Relaxed surfaces of BaNbO3 (Pm-3m)

Miller indices refer to the conventional cell with roughly a = 4.1 Å. A slab's termination, or an adsorbate's site, needn't be the most stable one. Unless it was free, the lattice is the bulk crystal's, which may come from another functional.

A (100) slab with OH added as an adsorbate (Ba12HNb12O37), relaxed in RPBE with the first 32 atoms held:
62
Lattice="8.3074 0 0 0 8.3074 0 0 0 26.1843" pbc="T T F"
O 2.077 0 6.679
O 6.231 0 6.679
O 0 2.077 6.679
O 4.154 2.077 6.679
O 2.077 4.154 6.679
O 6.231 4.154 6.679
O 0 6.231 6.679
O 4.154 6.231 6.679
Nb 2.077 2.077 6.768
Nb 6.231 2.077 6.768
Nb 2.077 6.231 6.768
Nb 6.231 6.231 6.768
Ba 0 0 8.639
Ba 4.154 0 8.639
Ba 0 4.154 8.639
Ba 4.154 4.154 8.639
O 2.077 2.077 8.715
O 6.231 2.077 8.715
O 2.077 6.231 8.715
O 6.231 6.231 8.715
O 2.077 0 10.804
O 6.231 0 10.804
O 0 2.077 10.804
Nb 2.077 2.077 10.804
O 4.154 2.077 10.804
Nb 6.231 2.077 10.804
O 2.077 4.154 10.804
O 6.231 4.154 10.804
O 0 6.231 10.804
Nb 2.077 6.231 10.804
O 4.154 6.231 10.804
Nb 6.231 6.231 10.804
Ba 4.157 4.175 12.843
Ba 4.157 8.286 12.843
O 2.031 2.077 12.882
O 6.275 2.077 12.887
Ba 8.306 4.167 12.857
O 2.075 6.231 12.901
O 6.234 6.231 12.902
Ba 8.306 8.295 12.857
O 4.152 2.077 14.804
Nb 2.089 2.077 14.953
Nb 6.221 2.077 14.963
O 2.077 4.157 14.964
O 6.232 4.156 14.969
O 0.001 6.231 14.954
Nb 2.047 6.231 15.011
O 4.156 6.231 14.985
Nb 6.266 6.231 15.019
O 2.077 8.304 14.964
O 6.232 8.305 14.969
O 8.306 2.077 15.068
Ba 4.155 0.012 16.895
O 2.285 2.077 16.888
O 5.998 2.077 16.898
Ba 4.155 4.142 16.895
O 2.078 6.231 16.973
O 6.23 6.231 16.977
Ba 0.026 0.145 17.148
Ba 0.026 4.008 17.148
O 0.063 2.077 18.944
H 7.679 2.077 19.624

A (100) slab with OH added as an adsorbate (Ba12HNb12O37), relaxed in RPBE with the first 28 atoms held:
62
Lattice="8.3074 0 0 0 8.3074 0 0 0 26.1843" pbc="T T F"
O 2.077 2.077 6.722
O 6.231 2.077 6.722
O 2.077 6.231 6.722
O 6.231 6.231 6.722
Ba 0 0 6.752
Ba 4.154 0 6.752
Ba 0 4.154 6.752
Ba 4.154 4.154 6.752
O 2.077 0 8.711
O 6.231 0 8.711
O 0 2.077 8.711
Nb 2.077 2.077 8.706
O 4.154 2.077 8.711
Nb 6.231 2.077 8.706
O 2.077 4.154 8.711
O 6.231 4.154 8.711
O 0 6.231 8.711
Nb 2.077 6.231 8.706
O 4.154 6.231 8.711
Nb 6.231 6.231 8.706
Ba 0 0 10.804
Ba 4.154 0 10.804
O 2.077 2.077 10.804
O 6.231 2.077 10.804
Ba 0 4.154 10.804
Ba 4.154 4.154 10.804
O 2.077 6.231 10.804
O 6.231 6.231 10.804
O 2.075 0.003 12.881
O 6.23 0.001 12.868
O 0.001 2.077 12.883
Nb 2.072 2.078 12.909
O 4.15 2.078 12.882
Nb 6.228 2.077 12.867
O 2.075 4.152 12.883
O 6.231 4.152 12.87
O 0.001 6.231 12.867
Nb 2.077 6.231 12.861
O 4.153 6.231 12.868
Nb 6.233 6.23 12.878
O 2.08 2.078 15.001
O 6.225 2.077 14.968
O 2.078 6.233 14.961
O 6.234 6.231 14.953
Ba 0.039 0.036 15.072
Ba 4.125 0.033 15.057
Ba 0.038 4.118 15.066
Ba 4.125 4.121 15.058
Nb 6.244 2.078 16.898
Nb 2.079 6.227 16.885
Nb 6.227 6.232 16.883
O 4.166 2.075 17.016
O 8.267 2.077 17.013
O 2.087 4.192 16.98
O 6.231 4.16 16.974
O 4.164 6.232 16.964
O 8.306 6.231 16.971
O 2.088 8.278 16.982
O 6.231 8.301 16.973
Nb 2.113 2.072 17.143
O 2.048 2.088 19.088
H 1.245 2.171 19.622

A (100) slab with OH added as an adsorbate (Ba12HNb12O37), relaxed in RPBE with the first 32 atoms held:
62
Lattice="8.3074 0 0 0 8.3074 0 0 0 26.1843" pbc="T T F"
O 2.077 0 6.679
O 6.231 0 6.679
O 0 2.077 6.679
O 4.154 2.077 6.679
O 2.077 4.154 6.679
O 6.231 4.154 6.679
O 0 6.231 6.679
O 4.154 6.231 6.679
Nb 2.077 2.077 6.768
Nb 6.231 2.077 6.768
Nb 2.077 6.231 6.768
Nb 6.231 6.231 6.768
Ba 0 0 8.639
Ba 4.154 0 8.639
Ba 0 4.154 8.639
Ba 4.154 4.154 8.639
O 2.077 2.077 8.715
O 6.231 2.077 8.715
O 2.077 6.231 8.715
O 6.231 6.231 8.715
O 2.077 0 10.804
O 6.231 0 10.804
O 0 2.077 10.804
Nb 2.077 2.077 10.804
O 4.154 2.077 10.804
Nb 6.231 2.077 10.804
O 2.077 4.154 10.804
O 6.231 4.154 10.804
O 0 6.231 10.804
Nb 2.077 6.231 10.804
O 4.154 6.231 10.804
Nb 6.231 6.231 10.804
Ba 4.154 0 12.838
Ba 0 4.154 12.838
Ba 4.154 4.154 12.845
Ba 0 0 12.868
O 2.066 2.066 12.893
O 6.241 2.066 12.893
O 2.066 6.241 12.893
O 6.241 6.241 12.893
O 4.154 2.072 14.935
O 2.072 4.154 14.935
O 6.236 4.154 14.936
O 4.154 6.236 14.936
O 2.093 0 14.983
O 6.215 0 14.982
O 0 2.093 14.983
Nb 2.068 2.068 14.985
Nb 6.24 2.068 14.985
O 0 6.215 14.982
Nb 2.068 6.24 14.985
Nb 6.24 6.24 14.985
Ba 4.155 0.001 16.928
O 2.136 2.136 16.94
O 6.17 2.135 16.94
Ba 0.001 4.155 16.928
Ba 4.155 4.155 16.9
O 2.135 6.17 16.94
O 6.171 6.171 16.941
Ba 0 0 17.283
O 0.007 0.007 19.617
H 0.016 0.016 20.583
